Relaxed surfaces of Sb3InSe6 (R3m)

Miller indices refer to the conventional cell with roughly a = 4.0 Å, c = 55.3 Å. A slab's termination, or an adsorbate's site, needn't be the most stable one. Unless it was free, the lattice is the bulk crystal's, which may come from another functional.

A (11-20) slab (4 In, 12 Sb and 24 Se atoms), relaxed in RPBE with the first 20 atoms held:
40
Lattice="6.8721 0 0 2.2907 18.4937 0 0 0 20.2914" pbc="T T F"
Sb 3.436 0.027 9.154
Se 5.727 1.589 9.154
Se 1.145 4.04 9.154
Sb 3.436 5.627 9.154
Se 5.727 7.481 9.154
Sb 8.017 9.375 9.154
Se 3.436 10.942 9.154
Se 5.727 13.488 9.154
In 8.017 14.855 9.154
Se 3.436 16.636 9.154
Sb 6.872 0.027 11.138
Se 2.291 1.589 11.138
Se 4.581 4.04 11.138
Sb 6.872 5.627 11.138
Se 2.291 7.481 11.138
Sb 4.581 9.375 11.138
Se 6.872 10.942 11.138
Se 2.291 13.488 11.138
In 4.581 14.855 11.138
Se 6.872 16.636 11.138
Se 2.362 13.972 6.722
Se 2.271 1.4 7.056
Se 4.529 4.336 7.089
Se 6.931 10.705 7.111
Se 6.668 16.593 7.101
In 4.63 14.959 7.229
Sb 0.143 0.05 7.31
Sb 6.859 5.571 7.266
Sb 4.627 9.447 7.269
Se 2.283 7.489 7.392
Se 5.719 7.489 12.899
Sb 3.579 0.05 12.981
Sb 3.423 5.571 13.025
Sb 1.19 9.447 13.023
In 8.066 14.959 13.062
Se 5.707 1.4 13.235
Se 1.093 4.336 13.203
Se 3.495 10.705 13.181
Se 3.232 16.593 13.191
Se 5.798 13.972 13.57

A (11-20) slab (4 In, 12 Sb and 24 Se atoms), relaxed in RPBE with the first 20 atoms held:
40
Lattice="6.8721 0 0 2.2907 18.4937 0 0 0 20.2914" pbc="T T F"
Se 2.362 13.972 5.472
Se 2.271 1.4 5.806
Se 4.529 4.336 5.839
Se 6.931 10.705 5.861
Se 6.668 16.593 5.851
Sb 6.859 5.571 6.016
Sb 4.627 9.447 6.019
In 4.63 14.959 5.979
Sb 0.143 0.05 6.06
Se 2.283 7.489 6.142
Sb 3.436 0.027 7.904
Se 5.727 1.589 7.904
Se 1.145 4.04 7.904
Sb 3.436 5.627 7.904
Se 5.727 7.481 7.904
Sb 8.017 9.375 7.904
Se 3.436 10.942 7.904
Se 5.727 13.488 7.904
In 8.017 14.855 7.904
Se 3.436 16.636 7.904
Se 2.278 13.293 9.902
Se 6.554 16.628 10.177
In 4.672 14.388 10.403
Sb 2.302 18.385 10.379
Se 2.223 1.462 10.526
In 7.987 14.796 11.746
Se 6.393 8.987 12.129
Se 5.657 1.413 12.201
Se 3.163 16.373 12.196
Sb 5.84 18.412 12.159
Se 5.915 13.565 12.594
Sb 4.148 7.731 12.821
Se 2.955 9.901 13.542
Se 1.408 6.195 13.976
Sb 7.588 8.734 14.399
Sb 5.543 4.508 14.885
Se 4.84 7.053 15.3
Se 3.307 3.34 15.759
Sb 2.107 5.516 16.457
Se 6.738 4.253 17.159

A (11-20) slab with H added as an adsorbate (1 H, 4 In, 12 Sb and 24 Se atoms, net moment 1 μB), relaxed in RPBE with the first 20 atoms held:
41
Lattice="6.8721 0 0 2.2907 18.4937 0 0 0 20.2914" pbc="T T F"
Se 2.362 13.972 5.472
Se 2.271 1.4 5.806
Se 4.529 4.336 5.839
Se 6.931 10.705 5.861
Se 6.668 16.593 5.851
Sb 6.859 5.571 6.016
Sb 4.627 9.447 6.019
In 4.63 14.959 5.979
Sb 0.143 0.05 6.06
Se 2.283 7.489 6.142
Sb 3.436 0.027 7.904
Se 5.727 1.589 7.904
Se 1.145 4.04 7.904
Sb 3.436 5.627 7.904
Se 5.727 7.481 7.904
Sb 8.017 9.375 7.904
Se 3.436 10.942 7.904
Se 5.727 13.488 7.904
In 8.017 14.855 7.904
Se 3.436 16.636 7.904
Se 2.383 13.661 10.124
Se 6.587 16.659 10.097
Sb 6.67 0.387 10.229
Se 2.111 1.799 10.2
In 4.925 14.417 10.264
Se 5.478 2.102 11.857
In 7.927 15.092 11.938
Se 5.928 8.579 11.982
Sb 3.293 0.809 12.327
Se 5.841 13.724 12.597
Se 2.492 9.879 12.96
Sb 3.694 7.602 13.061
Se 2.618 16.571 13.413
H 8.318 17.29 13.974
Sb 7.136 9.104 14.195
Se 0.942 6.559 14.63
Se 4.385 7.794 15.626
Sb 5.074 5.248 16.013
Se 2.843 4.415 17.216
Sb 1.64 6.695 17.196
Se 6.279 5.686 18.248

A (11-20) slab (4 In, 12 Sb and 24 Se atoms), relaxed in RPBE with the first 20 atoms held:
40
Lattice="6.8721 0 0 2.2907 18.4937 0 0 0 20.2914" pbc="T T F"
Se 2.362 13.972 5.472
Se 2.271 1.4 5.806
Se 4.529 4.336 5.839
Se 6.931 10.705 5.861
Se 6.668 16.593 5.851
Sb 6.859 5.571 6.016
Sb 4.627 9.447 6.019
In 4.63 14.959 5.979
Sb 0.143 0.05 6.06
Se 2.283 7.489 6.142
Sb 3.436 0.027 7.904
Se 5.727 1.589 7.904
Se 1.145 4.04 7.904
Sb 3.436 5.627 7.904
Se 5.727 7.481 7.904
Sb 8.017 9.375 7.904
Se 3.436 10.942 7.904
Se 5.727 13.488 7.904
In 8.017 14.855 7.904
Se 3.436 16.636 7.904
Se 2.267 13.511 10.082
Se 6.258 16.572 10.336
In 4.813 14.137 10.365
Sb 8.941 18.411 10.746
Se 1.939 1.445 10.843
Se 5.932 8.426 12.007
In 7.907 14.96 11.958
Se 5.224 1.633 12.122
Sb 5.603 18.349 12.343
Se 5.908 13.449 12.631
Se 2.544 16.813 12.941
Se 2.497 9.742 13.01
Sb 3.69 7.457 13.079
Sb 7.133 8.957 14.225
Se 0.953 6.415 14.654
Se 4.383 7.631 15.643
Sb 5.081 5.088 16.036
Se 2.845 4.263 17.233
Sb 1.65 6.548 17.218
Se 6.283 5.551 18.27
